Relaxed surfaces of TbAu2TlAs2 (P63/mmc)

Miller indices refer to the conventional cell with roughly a = 4.4 Å, c = 17.4 Å. A slab's termination, or an adsorbate's site, needn't be the most stable one. Unless it was free, the lattice is the bulk crystal's, which may come from another functional.

A (0001) slab (8 As, 8 Au, 4 Tb and 4 Tl atoms), relaxed in r2SCAN:
24
Lattice="4.3731 0 0 0 7.5744 0 0 0 32.9275" pbc="T T F"
Tl 0 7.511 8.015
As 2.187 1.262 10.04
As 0 5.058 10.037
Au 0 2.531 10.283
Au 2.187 6.31 10.356
Tb 2.187 3.786 12.047
Tb 0 0.001 12.112
Au 0 2.54 13.829
Au 2.187 6.301 13.854
As 2.187 1.268 14.062
As 0 5.054 14.114
Tl 2.187 3.772 16.444
Tl 0 0.015 16.483
As 2.187 6.308 18.813
As 0 2.52 18.865
Au 2.187 1.247 19.099
Au 0 5.06 19.073
Tb 2.187 3.786 20.816
Tb 0 0.001 20.881
Au 2.187 1.257 22.645
Au 0 5.052 22.572
As 0 2.525 22.888
As 2.187 6.303 22.891
Tl 2.187 3.851 24.912

A (0001) slab (4 As, 4 Au, 2 Tb and 2 Tl atoms), relaxed in r2SCAN with the first 4 atoms held:
12
Lattice="4.3731 0 0 -2.1865 3.7872 0 0 0 30.5575" pbc="T T F"
Tl 0 0 14.094
As 2.187 1.262 16.464
Au 0 2.525 16.724
Tb 0 0 18.481
Au 2.187 1.262 7.817
As 0 2.525 7.899
Tb 0 0 9.631
Au 2.187 1.262 11.49
As 0 2.525 11.758
Au 0 2.525 20.322
As 2.187 1.262 20.55
Tl 0 0 22.614
